Relaxed structures from a DFT study of the etch step (*N)2SiF2 + FNO(g) → (*N)SiF3 + *N(NO) (FNO breaking the Si-N back bond; once the site has reacted with 1 HF) on amorphous Si3N4 with 4.3 F and 4.3 NH per nm²

They can include metastable forms, forms that only their symmetry keeps from distorting, and reference structures, such as a clean host or a free molecule. Many lattices were held, and may come from another functional. Learned potentials proposed many of the starting structures, and made any amorphous part.

A slab (7 F, 19 H, 42 N, 1 O and 31 Si atoms), relaxed in r2SCAN+rVV10 with the first 39 atoms held:
100
Lattice="10.7284 0 0 0.5929 10.8538 0 0 0 25" pbc="T T F"
H 2.188 4.547 6
H 5.754 2.33 6.18
H 10.494 4.261 6.169
H 3.997 7.335 6.398
H 6.981 8.052 6.418
H 3.483 2.948 6.589
H 6.258 10.457 6.727
H 5.228 4.859 6.786
Si 1.007 4.577 6.898
H 1.956 8.568 7.009
H 10.335 1.802 7.179
N 3.734 6.919 7.282
Si 5.192 1.868 7.478
N 3.711 2.662 7.536
N 8.811 6.255 7.483
H 2.967 10.382 7.474
N 5.474 0.144 7.553
H 8.732 0.884 7.606
H 11.187 8.916 7.608
N 0.959 6.191 7.706
Si 7.428 7.49 7.714
N 8.138 0.096 7.828
Si 4.791 5.75 7.882
Si 2.231 7.385 7.867
N 10.335 8.554 8.019
N 1.193 3.546 8.275
Si 10.277 6.88 8.401
N 3.258 10.443 8.433
Si 10.619 2.415 8.501
N 6.178 6.616 8.522
Si 6.697 0.455 8.707
N 6.376 2.136 8.839
Si 2.889 3.427 8.774
Si 9.291 9.658 8.783
Si 8.696 4.95 8.914
N 7.897 8.588 8.904
N 9.094 3.269 8.985
N 3.942 4.813 9.137
N 2.371 7.853 9.543
Si 2.259 0.79 9.64
N 0.54 1.16 9.595
Si 3.494 9.256 9.638
Si 7.464 3.054 9.803
N 9.803 5.966 9.792
N 7.268 4.752 9.859
N 3.07 2.271 10.004
N 4.999 8.639 10.024
Si 6.661 8.909 10.047
Si 6.435 6.206 10.207
N 9.671 10.438 10.305
N 7.121 10.529 10.349
Si 3.937 5.09 10.833
N 3.443 10.558 10.829
Si 10.498 0.291 10.907
Si 1.984 7.074 11.133
N 7.111 7.561 11.058
N 5.023 6.29 11.234
N 2.316 5.324 11.337
N 7.689 2.548 11.424
Si 10.06 5.787 11.455
Si 8.45 10.319 11.52
Si 3.701 2.444 11.596
N 4.688 3.792 11.607
Si 4.701 7.932 11.626
N 0.395 7.107 11.747
N 10.516 4.123 11.801
N 0.989 9.808 11.757
N 3.05 8.028 12.14
N 4.795 1.256 12.167
N 10.17 1.409 12.163
Si 9.315 2.871 12.192
Si 4.503 10.65 12.214
Si 1.437 4.174 12.373
N 8.986 8.871 12.421
Si 6.472 1.77 12.486
H 5.022 4.073 12.525
N 8.747 6.024 12.533
Si 7.952 7.511 12.513
Si 10.685 8.611 12.496
N 2.303 2.668 12.627
N 5.397 9.218 12.571
N 7.399 0.408 12.874
Si 2.205 9.403 12.931
H 10.098 0.948 13.065
H 8.731 5.451 13.368
N 3.217 10.745 13.434
H 5.431 9.044 13.575
F 6.275 2.744 13.732
F 8.923 3.166 13.712
F 1.361 4.825 13.832
F 7.072 7.528 13.847
H 7.959 10.765 13.753
Si 2.207 1.501 13.897
N 0.933 8.787 13.936
F 0.804 1.531 14.629
H 1.084 8.055 14.618
F 3.248 1.904 15.026
F 3.799 8.376 15.096
N 4.095 9.811 15.816
O 3.309 10.01 16.593

A slab (7 F, 19 H, 42 N, 1 O and 31 Si atoms), relaxed in r2SCAN+rVV10 with the first 39 atoms held:
100
Lattice="10.7284 0 0 0.5929 10.8538 0 0 0 25" pbc="T T F"
H 2.188 4.547 6
H 5.754 2.33 6.18
H 10.494 4.261 6.169
H 3.997 7.335 6.398
H 6.981 8.052 6.418
H 3.483 2.948 6.589
H 6.258 10.457 6.727
H 5.228 4.859 6.786
Si 1.007 4.577 6.898
H 1.956 8.568 7.009
H 10.335 1.802 7.179
N 3.734 6.919 7.282
Si 5.192 1.868 7.478
N 3.711 2.662 7.536
N 8.811 6.255 7.483
H 2.967 10.382 7.474
N 5.474 0.144 7.553
H 8.732 0.884 7.606
H 11.187 8.916 7.608
N 0.959 6.191 7.706
Si 7.428 7.49 7.714
N 8.138 0.096 7.828
Si 4.791 5.75 7.882
Si 2.231 7.385 7.867
N 10.335 8.554 8.019
N 1.193 3.546 8.275
Si 10.277 6.88 8.401
N 3.258 10.443 8.433
Si 10.619 2.415 8.501
N 6.178 6.616 8.522
Si 6.697 0.455 8.707
N 6.376 2.136 8.839
Si 2.889 3.427 8.774
Si 9.291 9.658 8.783
Si 8.696 4.95 8.914
N 7.897 8.588 8.904
N 9.094 3.269 8.985
N 3.942 4.813 9.137
N 2.371 7.853 9.543
Si 2.257 0.796 9.64
N 0.537 1.158 9.59
Si 3.491 9.25 9.63
Si 7.462 3.057 9.8
N 9.804 5.967 9.795
N 7.268 4.755 9.855
N 3.073 2.27 10.002
N 4.995 8.631 10
Si 6.656 8.918 10.041
Si 6.433 6.204 10.205
N 9.661 10.438 10.294
N 7.12 10.532 10.351
Si 3.934 5.076 10.835
N 3.436 10.55 10.838
Si 10.474 0.302 10.892
Si 1.998 7.051 11.132
N 7.088 7.574 11.072
N 5.024 6.28 11.23
N 2.312 5.308 11.331
N 7.682 2.566 11.421
Si 10.08 5.775 11.458
Si 8.45 10.322 11.523
Si 3.668 2.447 11.622
N 4.68 3.786 11.621
Si 4.726 7.924 11.611
N 0.409 7.107 11.744
N 1 9.821 11.715
N 10.515 4.114 11.817
N 4.81 1.267 12.122
N 3.07 8.026 12.133
N 10.054 1.369 12.158
Si 9.294 2.879 12.198
Si 4.535 10.678 12.177
Si 1.447 4.121 12.389
N 9.014 8.871 12.402
Si 6.46 1.775 12.465
H 4.987 4.072 12.548
N 8.759 6.025 12.53
Si 7.983 7.515 12.497
Si 10.706 8.617 12.472
N 5.378 9.236 12.542
N 2.283 2.61 12.626
N 7.281 0.342 12.869
Si 2.217 9.423 12.86
H 10.399 1.095 13.069
H 8.732 5.447 13.362
H 5.943 9.168 13.374
N 3.245 10.766 13.429
F 6.294 2.722 13.734
F 8.882 3.188 13.709
H 7.762 0.226 13.751
F 1.397 4.852 13.813
F 7.095 7.578 13.834
N 0.968 8.819 13.9
Si 2.171 1.566 14.162
F 0.687 2.164 14.432
H 1.099 8.1 14.6
F 3.515 2.176 14.801
N 3.923 10.001 15.204
O 4.933 10.391 15.489
F 1.913 0.663 15.6

A slab (7 F, 19 H, 42 N, 1 O and 31 Si atoms), relaxed in r2SCAN+rVV10 with the first 39 atoms held:
100
Lattice="10.7284 0 0 0.5929 10.8538 0 0 0 25" pbc="T T F"
H 2.188 4.547 6
H 5.754 2.33 6.18
H 10.494 4.261 6.169
H 3.997 7.335 6.398
H 6.981 8.052 6.418
H 3.483 2.948 6.589
H 6.258 10.457 6.727
H 5.228 4.859 6.786
Si 1.007 4.577 6.898
H 1.956 8.568 7.009
H 10.335 1.802 7.179
N 3.734 6.919 7.282
Si 5.192 1.868 7.478
N 3.711 2.662 7.536
N 8.811 6.255 7.483
H 2.967 10.382 7.474
N 5.474 0.144 7.553
H 8.732 0.884 7.606
H 11.187 8.916 7.608
N 0.959 6.191 7.706
Si 7.428 7.49 7.714
N 8.138 0.096 7.828
Si 4.791 5.75 7.882
Si 2.231 7.385 7.867
N 10.335 8.554 8.019
N 1.193 3.546 8.275
Si 10.277 6.88 8.401
N 3.258 10.443 8.433
Si 10.619 2.415 8.501
N 6.178 6.616 8.522
Si 6.697 0.455 8.707
N 6.376 2.136 8.839
Si 2.889 3.427 8.774
Si 9.291 9.658 8.783
Si 8.696 4.95 8.914
N 7.897 8.588 8.904
N 9.094 3.269 8.985
N 3.942 4.813 9.137
N 2.371 7.853 9.543
N 0.529 1.139 9.591
Si 3.49 9.259 9.64
Si 2.248 0.792 9.664
Si 7.471 3.046 9.801
N 9.791 5.967 9.779
N 7.27 4.74 9.857
N 4.993 8.629 9.992
N 3.01 2.301 10.07
Si 6.662 8.905 10.054
Si 6.45 6.193 10.195
N 9.672 10.428 10.321
N 7.119 10.531 10.345
Si 3.948 5.086 10.821
Si 10.498 0.282 10.929
N 3.422 10.556 10.877
N 7.143 7.535 11.028
Si 1.968 7.066 11.083
N 5.045 6.273 11.224
N 2.31 5.345 11.255
N 7.701 2.53 11.419
Si 10.029 5.796 11.435
Si 8.439 10.322 11.531
N 4.703 3.791 11.598
Si 4.703 7.905 11.587
Si 3.666 2.477 11.672
N 11.102 7.118 11.679
N 10.496 4.129 11.751
N 0.99 9.798 11.793
N 3.055 7.955 12.118
N 4.769 1.266 12.178
N 10.19 1.412 12.176
Si 9.322 2.864 12.187
Si 4.562 10.618 12.211
Si 1.398 4.307 12.317
N 8.963 8.87 12.434
Si 6.458 1.775 12.486
H 5.069 4.101 12.495
N 8.748 6.026 12.544
Si 7.936 7.503 12.508
Si 10.653 8.588 12.488
N 5.496 9.182 12.452
N 2.35 2.921 12.782
N 7.361 0.403 12.878
Si 2.18 9.265 12.922
H 10.392 1.056 13.105
H 8.752 5.454 13.379
H 5.716 9.077 13.439
N 3.38 10.362 13.546
F 6.285 2.781 13.708
F 8.951 3.188 13.706
F 1.202 5.13 13.679
F 7.035 7.505 13.829
H 7.951 10.791 13.775
N 0.911 8.668 13.922
Si 2.372 2.546 14.455
H 1.017 7.916 14.591
F 1.134 1.641 14.825
F 3.717 1.832 14.825
N 3.771 9.963 14.815
O 4.935 10.179 15.071
F 2.312 3.767 15.437

A slab (7 F, 19 H, 42 N, 1 O and 31 Si atoms), relaxed in r2SCAN+rVV10 with the first 39 atoms held:
100
Lattice="10.7284 0 0 0.5929 10.8538 0 0 0 25" pbc="T T F"
H 2.188 4.547 6
H 5.754 2.33 6.18
H 10.494 4.261 6.169
H 3.997 7.335 6.398
H 6.981 8.052 6.418
H 3.483 2.948 6.589
H 6.258 10.457 6.727
H 5.228 4.859 6.786
Si 1.007 4.577 6.898
H 1.956 8.568 7.009
H 10.335 1.802 7.179
N 3.734 6.919 7.282
Si 5.192 1.868 7.478
N 3.711 2.662 7.536
N 8.811 6.255 7.483
H 2.967 10.382 7.474
N 5.474 0.144 7.553
H 8.732 0.884 7.606
H 11.187 8.916 7.608
N 0.959 6.191 7.706
Si 7.428 7.49 7.714
N 8.138 0.096 7.828
Si 4.791 5.75 7.882
Si 2.231 7.385 7.867
N 10.335 8.554 8.019
N 1.193 3.546 8.275
Si 10.277 6.88 8.401
N 3.258 10.443 8.433
Si 10.619 2.415 8.501
N 6.178 6.616 8.522
Si 6.697 0.455 8.707
N 6.376 2.136 8.839
Si 2.889 3.427 8.774
Si 9.291 9.658 8.783
Si 8.696 4.95 8.914
N 7.897 8.588 8.904
N 9.094 3.269 8.985
N 3.942 4.813 9.137
N 2.371 7.853 9.543
Si 2.258 0.789 9.642
N 0.538 1.158 9.594
Si 3.496 9.258 9.636
Si 7.465 3.053 9.803
N 9.804 5.966 9.793
N 7.268 4.752 9.86
N 3.068 2.271 10.005
N 5 8.637 10.023
Si 6.662 8.911 10.048
Si 6.435 6.206 10.207
N 9.671 10.434 10.306
N 7.122 10.53 10.35
Si 3.937 5.09 10.831
N 3.446 10.555 10.826
Si 10.5 0.284 10.906
Si 1.982 7.076 11.134
N 7.11 7.561 11.059
N 5.023 6.29 11.237
N 2.319 5.326 11.344
N 7.691 2.544 11.421
Si 10.061 5.783 11.456
Si 8.451 10.319 11.522
Si 3.699 2.443 11.598
N 4.69 3.79 11.599
Si 4.705 7.936 11.624
N 0.995 9.796 11.746
N 10.516 4.118 11.8
N 0.395 7.104 11.752
N 4.795 1.256 12.164
N 10.17 1.401 12.163
Si 9.316 2.863 12.192
N 3.049 8.024 12.152
Si 4.496 10.654 12.22
Si 1.437 4.164 12.371
N 8.986 8.869 12.423
Si 6.47 1.767 12.483
H 5.043 4.063 12.512
N 8.746 6.02 12.532
Si 7.953 7.509 12.512
Si 10.685 8.612 12.496
N 2.307 2.669 12.632
N 5.395 9.22 12.573
N 7.396 0.407 12.874
Si 2.203 9.425 12.945
H 10.132 0.953 13.073
H 8.735 5.448 13.368
N 3.218 10.752 13.433
H 5.431 9.068 13.58
F 6.277 2.756 13.719
F 8.923 3.162 13.71
F 1.356 4.832 13.827
F 7.07 7.518 13.846
H 7.983 10.778 13.761
Si 2.225 1.498 13.917
N 0.923 8.811 13.935
N 4.165 6.747 14.46
F 0.815 1.552 14.633
H 1.039 8.148 14.689
F 3.273 1.944 15.017
O 3.615 5.933 15.005
F 3.776 8.183 15.079

A slab (7 F, 19 H, 42 N, 1 O and 31 Si atoms), relaxed in r2SCAN+rVV10 with the first 39 atoms held:
100
Lattice="10.7284 0 0 0.5929 10.8538 0 0 0 25" pbc="T T F"
H 2.188 4.547 6
H 5.754 2.33 6.18
H 10.494 4.261 6.169
H 3.997 7.335 6.398
H 6.981 8.052 6.418
H 3.483 2.948 6.589
H 6.258 10.457 6.727
H 5.228 4.859 6.786
Si 1.007 4.577 6.898
H 1.956 8.568 7.009
H 10.335 1.802 7.179
N 3.734 6.919 7.282
Si 5.192 1.868 7.478
N 3.711 2.662 7.536
N 8.811 6.255 7.483
H 2.967 10.382 7.474
N 5.474 0.144 7.553
H 8.732 0.884 7.606
H 11.187 8.916 7.608
N 0.959 6.191 7.706
Si 7.428 7.49 7.714
N 8.138 0.096 7.828
Si 4.791 5.75 7.882
Si 2.231 7.385 7.867
N 10.335 8.554 8.019
N 1.193 3.546 8.275
Si 10.277 6.88 8.401
N 3.258 10.443 8.433
Si 10.619 2.415 8.501
N 6.178 6.616 8.522
Si 6.697 0.455 8.707
N 6.376 2.136 8.839
Si 2.889 3.427 8.774
Si 9.291 9.658 8.783
Si 8.696 4.95 8.914
N 7.897 8.588 8.904
N 9.094 3.269 8.985
N 3.942 4.813 9.137
N 2.371 7.853 9.543
Si 2.258 0.789 9.642
N 0.539 1.158 9.593
Si 3.496 9.258 9.636
Si 7.465 3.053 9.802
N 9.804 5.966 9.793
N 7.268 4.751 9.86
N 3.067 2.272 10.005
N 5 8.637 10.023
Si 6.662 8.91 10.048
Si 6.435 6.206 10.207
N 9.67 10.436 10.306
N 7.122 10.53 10.35
Si 3.937 5.09 10.831
N 3.446 10.555 10.826
Si 10.499 0.286 10.906
Si 1.983 7.076 11.134
N 7.11 7.56 11.059
N 5.023 6.29 11.237
N 2.319 5.327 11.345
N 7.691 2.544 11.421
Si 10.061 5.784 11.456
Si 8.45 10.32 11.522
Si 3.699 2.443 11.598
N 4.69 3.79 11.599
Si 4.706 7.937 11.625
N 0.994 9.798 11.745
N 10.517 4.119 11.802
N 0.395 7.104 11.753
N 4.795 1.257 12.164
N 10.171 1.402 12.163
Si 9.316 2.864 12.192
N 3.049 8.026 12.152
Si 4.497 10.654 12.22
Si 1.437 4.165 12.372
N 8.985 8.87 12.423
Si 6.471 1.768 12.483
H 5.044 4.063 12.511
N 8.746 6.02 12.532
Si 7.953 7.509 12.512
Si 10.685 8.613 12.495
N 2.308 2.67 12.633
N 5.397 9.221 12.574
N 7.398 0.409 12.876
Si 2.202 9.426 12.942
H 10.131 0.953 13.072
H 8.734 5.447 13.367
N 3.219 10.752 13.432
H 5.43 9.068 13.581
F 6.277 2.757 13.719
F 8.924 3.163 13.71
F 1.358 4.833 13.828
F 7.071 7.517 13.847
H 7.969 10.772 13.758
Si 2.225 1.497 13.916
N 0.924 8.811 13.934
N 4.19 6.746 14.453
F 0.815 1.55 14.632
H 1.04 8.143 14.683
F 3.272 1.94 15.017
O 3.632 5.939 15
F 3.836 8.184 15.083

A slab (7 F, 19 H, 42 N, 1 O and 31 Si atoms), relaxed in r2SCAN+rVV10 with the first 39 atoms held:
100
Lattice="10.7284 0 0 0.5929 10.8538 0 0 0 25" pbc="T T F"
H 2.188 4.547 6
H 5.754 2.33 6.18
H 10.494 4.261 6.169
H 3.997 7.335 6.398
H 6.981 8.052 6.418
H 3.483 2.948 6.589
H 6.258 10.457 6.727
H 5.228 4.859 6.786
Si 1.007 4.577 6.898
H 1.956 8.568 7.009
H 10.335 1.802 7.179
N 3.734 6.919 7.282
Si 5.192 1.868 7.478
N 3.711 2.662 7.536
N 8.811 6.255 7.483
H 2.967 10.382 7.474
N 5.474 0.144 7.553
H 8.732 0.884 7.606
H 11.187 8.916 7.608
N 0.959 6.191 7.706
Si 7.428 7.49 7.714
N 8.138 0.096 7.828
Si 4.791 5.75 7.882
Si 2.231 7.385 7.867
N 10.335 8.554 8.019
N 1.193 3.546 8.275
Si 10.277 6.88 8.401
N 3.258 10.443 8.433
Si 10.619 2.415 8.501
N 6.178 6.616 8.522
Si 6.697 0.455 8.707
N 6.376 2.136 8.839
Si 2.889 3.427 8.774
Si 9.291 9.658 8.783
Si 8.696 4.95 8.914
N 7.897 8.588 8.904
N 9.094 3.269 8.985
N 3.942 4.813 9.137
N 2.371 7.853 9.543
Si 2.257 0.788 9.641
N 0.537 1.158 9.594
Si 3.495 9.257 9.638
Si 7.465 3.053 9.803
N 9.805 5.964 9.792
N 7.267 4.751 9.859
N 3.068 2.271 10.004
N 5 8.635 10.022
Si 6.662 8.909 10.048
Si 6.435 6.205 10.206
N 9.667 10.435 10.307
N 7.12 10.529 10.35
Si 3.936 5.091 10.833
N 3.445 10.557 10.827
Si 10.495 0.29 10.906
Si 1.984 7.076 11.136
N 7.118 7.557 11.053
N 5.026 6.29 11.24
N 2.317 5.325 11.342
N 7.691 2.547 11.423
Si 10.066 5.783 11.455
Si 8.447 10.318 11.524
Si 3.699 2.44 11.596
N 4.689 3.789 11.599
Si 4.697 7.936 11.625
N 0.394 7.107 11.75
N 0.987 9.805 11.749
N 10.521 4.122 11.809
N 3.047 8.033 12.141
N 4.797 1.255 12.164
N 10.168 1.407 12.164
Si 9.317 2.869 12.195
Si 4.502 10.65 12.218
Si 1.444 4.165 12.378
N 8.982 8.869 12.431
Si 6.471 1.77 12.482
H 5.035 4.063 12.513
N 8.749 6.017 12.531
Si 7.954 7.504 12.507
Si 10.685 8.613 12.498
N 2.308 2.661 12.633
N 5.404 9.217 12.567
N 7.398 0.411 12.877
Si 2.203 9.42 12.928
H 10.125 0.954 13.071
H 8.742 5.447 13.368
N 3.227 10.738 13.438
H 5.435 9.053 13.573
F 6.274 2.758 13.721
F 8.92 3.169 13.713
F 1.381 4.826 13.837
F 7.055 7.49 13.836
H 7.962 10.772 13.758
Si 2.229 1.488 13.915
N 0.934 8.8 13.933
F 0.82 1.538 14.633
H 1.066 8.094 14.645
N 4.499 6.21 14.701
F 3.277 1.935 15.016
F 4.227 7.753 15.003
O 5.091 5.755 15.539

A slab (7 F, 19 H, 42 N, 1 O and 31 Si atoms), relaxed in r2SCAN+rVV10 with the first 39 atoms held:
100
Lattice="10.7284 0 0 0.5929 10.8538 0 0 0 25" pbc="T T F"
H 2.188 4.547 6
H 5.754 2.33 6.18
H 10.494 4.261 6.169
H 3.997 7.335 6.398
H 6.981 8.052 6.418
H 3.483 2.948 6.589
H 6.258 10.457 6.727
H 5.228 4.859 6.786
Si 1.007 4.577 6.898
H 1.956 8.568 7.009
H 10.335 1.802 7.179
N 3.734 6.919 7.282
Si 5.192 1.868 7.478
N 3.711 2.662 7.536
N 8.811 6.255 7.483
H 2.967 10.382 7.474
N 5.474 0.144 7.553
H 8.732 0.884 7.606
H 11.187 8.916 7.608
N 0.959 6.191 7.706
Si 7.428 7.49 7.714
N 8.138 0.096 7.828
Si 4.791 5.75 7.882
Si 2.231 7.385 7.867
N 10.335 8.554 8.019
N 1.193 3.546 8.275
Si 10.277 6.88 8.401
N 3.258 10.443 8.433
Si 10.619 2.415 8.501
N 6.178 6.616 8.522
Si 6.697 0.455 8.707
N 6.376 2.136 8.839
Si 2.889 3.427 8.774
Si 9.291 9.658 8.783
Si 8.696 4.95 8.914
N 7.897 8.588 8.904
N 9.094 3.269 8.985
N 3.942 4.813 9.137
N 2.371 7.853 9.543
Si 2.262 0.788 9.643
N 0.542 1.162 9.593
Si 3.497 9.256 9.636
Si 7.464 3.053 9.804
N 9.805 5.965 9.792
N 7.267 4.75 9.858
N 3.071 2.271 10.006
N 4.997 8.631 10.019
Si 6.659 8.909 10.047
Si 6.433 6.203 10.205
N 9.665 10.45 10.3
N 7.118 10.529 10.344
Si 3.938 5.088 10.833
N 3.449 10.555 10.83
Si 10.495 0.297 10.898
Si 1.989 7.073 11.137
N 7.11 7.556 11.054
N 5.023 6.287 11.238
N 2.319 5.323 11.343
N 7.692 2.551 11.428
Si 10.066 5.782 11.454
Si 8.447 10.324 11.514
Si 3.705 2.441 11.598
N 4.692 3.789 11.604
Si 4.707 7.933 11.627
N 0.399 7.103 11.75
N 0.985 9.801 11.725
N 10.522 4.119 11.806
N 4.798 1.257 12.17
N 10.179 1.407 12.165
Si 9.319 2.867 12.194
N 3.054 8.03 12.152
Si 4.507 10.652 12.223
Si 1.443 4.167 12.378
N 8.984 8.867 12.405
Si 6.477 1.762 12.487
H 5.033 4.071 12.519
N 8.75 6.019 12.53
Si 7.955 7.506 12.504
Si 10.681 8.614 12.48
N 2.31 2.663 12.633
N 5.41 9.222 12.553
N 7.419 0.413 12.873
Si 2.197 9.429 12.904
H 10.076 0.933 13.057
H 8.737 5.449 13.366
N 3.216 10.739 13.434
H 5.596 9.122 13.548
F 6.277 2.737 13.739
F 8.926 3.163 13.714
H 7.856 10.732 13.719
F 1.37 4.823 13.837
F 7.073 7.521 13.838
Si 2.212 1.486 13.902
N 0.928 8.813 13.917
F 0.814 1.544 14.64
H 1.051 8.1 14.623
F 3.262 1.919 15.021
F 6.231 10.528 15.074
N 5.175 0.595 16.337
O 5.832 1.495 16.404

A slab (7 F, 19 H, 42 N, 1 O and 31 Si atoms), relaxed in r2SCAN+rVV10 with the first 39 atoms held:
100
Lattice="10.7284 0 0 0.5929 10.8538 0 0 0 25" pbc="T T F"
H 2.188 4.547 6
H 5.754 2.33 6.18
H 10.494 4.261 6.169
H 3.997 7.335 6.398
H 6.981 8.052 6.418
H 3.483 2.948 6.589
H 6.258 10.457 6.727
H 5.228 4.859 6.786
Si 1.007 4.577 6.898
H 1.956 8.568 7.009
H 10.335 1.802 7.179
N 3.734 6.919 7.282
Si 5.192 1.868 7.478
N 3.711 2.662 7.536
N 8.811 6.255 7.483
H 2.967 10.382 7.474
N 5.474 0.144 7.553
H 8.732 0.884 7.606
H 11.187 8.916 7.608
N 0.959 6.191 7.706
Si 7.428 7.49 7.714
N 8.138 0.096 7.828
Si 4.791 5.75 7.882
Si 2.231 7.385 7.867
N 10.335 8.554 8.019
N 1.193 3.546 8.275
Si 10.277 6.88 8.401
N 3.258 10.443 8.433
Si 10.619 2.415 8.501
N 6.178 6.616 8.522
Si 6.697 0.455 8.707
N 6.376 2.136 8.839
Si 2.889 3.427 8.774
Si 9.291 9.658 8.783
Si 8.696 4.95 8.914
N 7.897 8.588 8.904
N 9.094 3.269 8.985
N 3.942 4.813 9.137
N 2.371 7.853 9.543
N 0.531 1.146 9.591
Si 3.49 9.259 9.642
Si 2.247 0.787 9.657
Si 7.47 3.047 9.803
N 9.787 5.974 9.783
N 7.271 4.742 9.86
N 4.994 8.633 9.998
N 3.027 2.288 10.051
Si 6.661 8.911 10.053
Si 6.447 6.197 10.199
N 9.68 10.431 10.317
N 7.131 10.532 10.344
Si 3.942 5.084 10.825
Si 10.504 0.283 10.928
N 3.413 10.552 10.868
N 7.129 7.546 11.04
Si 1.969 7.069 11.088
N 5.04 6.272 11.225
N 2.302 5.343 11.257
N 7.696 2.524 11.419
Si 10.014 5.81 11.441
Si 8.451 10.317 11.527
Si 3.715 2.443 11.63
N 4.705 3.789 11.605
Si 4.708 7.909 11.593
N 11.105 7.114 11.701
N 10.47 4.146 11.767
N 0.994 9.799 11.787
N 3.057 7.963 12.113
N 4.784 1.228 12.156
N 10.192 1.419 12.175
Si 9.309 2.864 12.194
Si 4.497 10.617 12.245
Si 1.368 4.315 12.316
N 8.978 8.869 12.432
Si 6.461 1.751 12.486
H 5.071 4.082 12.507
N 8.731 6.035 12.548
Si 7.935 7.517 12.515
Si 10.671 8.595 12.498
N 5.468 9.195 12.479
N 2.323 2.88 12.68
N 7.378 0.391 12.878
Si 2.207 9.295 12.914
H 10.4 1.061 13.101
H 8.737 5.459 13.38
H 5.686 9.047 13.461
N 3.319 10.443 13.549
F 6.276 2.75 13.71
F 8.93 3.178 13.711
F 1.276 5.083 13.714
F 7.041 7.534 13.842
H 8.015 10.801 13.784
N 0.938 8.689 13.927
N 2.324 2.706 14.067
O 3.31 2.164 14.501
H 1.058 7.925 14.581
Si 3.726 10.339 15.189
F 5.235 10.76 15.385
F 3.651 8.82 15.634
F 2.194 0.254 16.174

A slab (7 F, 19 H, 42 N, 1 O and 31 Si atoms), relaxed in r2SCAN+rVV10 with the first 39 atoms held:
100
Lattice="10.7284 0 0 0.5929 10.8538 0 0 0 25" pbc="T T F"
H 2.188 4.547 6
H 5.754 2.33 6.18
H 10.494 4.26 6.169
H 3.997 7.335 6.398
H 6.981 8.052 6.418
H 3.483 2.948 6.589
H 6.258 10.457 6.727
H 5.228 4.858 6.786
Si 1.007 4.578 6.898
H 1.956 8.568 7.009
H 10.335 1.802 7.178
N 3.734 6.919 7.282
Si 5.192 1.868 7.478
N 3.711 2.662 7.536
N 8.811 6.255 7.483
H 2.967 10.382 7.474
N 5.474 0.144 7.553
H 8.732 0.884 7.606
H 11.187 8.916 7.608
N 0.959 6.191 7.706
Si 7.428 7.49 7.714
N 8.138 0.096 7.828
Si 4.791 5.75 7.882
Si 2.231 7.385 7.867
N 10.335 8.554 8.019
N 1.193 3.546 8.276
Si 10.277 6.88 8.401
N 3.258 10.443 8.433
Si 10.619 2.415 8.501
N 6.178 6.616 8.522
Si 6.696 0.455 8.708
N 6.376 2.136 8.84
Si 2.89 3.427 8.774
Si 9.291 9.658 8.783
Si 8.696 4.95 8.914
N 7.897 8.588 8.904
N 9.094 3.269 8.985
N 3.942 4.813 9.137
N 2.371 7.853 9.543
N 0.533 1.149 9.597
Si 3.49 9.259 9.64
Si 2.248 0.786 9.654
Si 7.467 3.047 9.807
N 9.788 5.973 9.784
N 7.271 4.744 9.859
N 3.045 2.278 10.036
N 4.993 8.633 9.999
Si 6.66 8.912 10.053
Si 6.446 6.197 10.2
N 9.678 10.432 10.319
N 7.124 10.534 10.348
Si 3.935 5.085 10.823
Si 10.501 0.288 10.934
N 3.415 10.552 10.864
N 7.126 7.549 11.041
Si 1.965 7.067 11.087
N 2.293 5.338 11.248
N 5.038 6.271 11.225
N 7.685 2.533 11.426
Si 10.007 5.819 11.446
Si 8.447 10.326 11.53
Si 3.708 2.438 11.622
N 4.688 3.788 11.605
Si 4.704 7.907 11.593
N 11.101 7.121 11.7
N 10.464 4.167 11.804
N 0.991 9.806 11.802
N 3.053 7.958 12.115
N 4.76 1.238 12.207
N 10.18 1.427 12.175
Si 9.303 2.876 12.213
Si 4.49 10.611 12.245
Si 1.367 4.325 12.338
N 8.971 8.878 12.437
Si 6.455 1.763 12.499
H 5.046 4.082 12.51
Si 7.926 7.528 12.52
Si 10.665 8.6 12.501
N 5.464 9.191 12.484
N 2.306 2.846 12.635
N 8.725 6.049 12.553
N 7.37 0.399 12.883
Si 2.203 9.282 12.927
H 10.364 1.066 13.105
H 8.729 5.468 13.382
H 5.628 9.032 13.476
N 3.319 10.423 13.543
F 6.259 2.763 13.722
F 8.888 3.182 13.719
F 1.4 5.123 13.721
F 7.034 7.541 13.848
H 8.012 10.804 13.786
N 2.093 2.279 13.86
N 0.931 8.677 13.935
O 1.048 2.62 14.377
H 1.041 7.899 14.574
Si 3.642 10.65 15.181
F 4.37 0.642 15.339
F 3.945 9.246 15.849
F 1.891 0.423 16.022
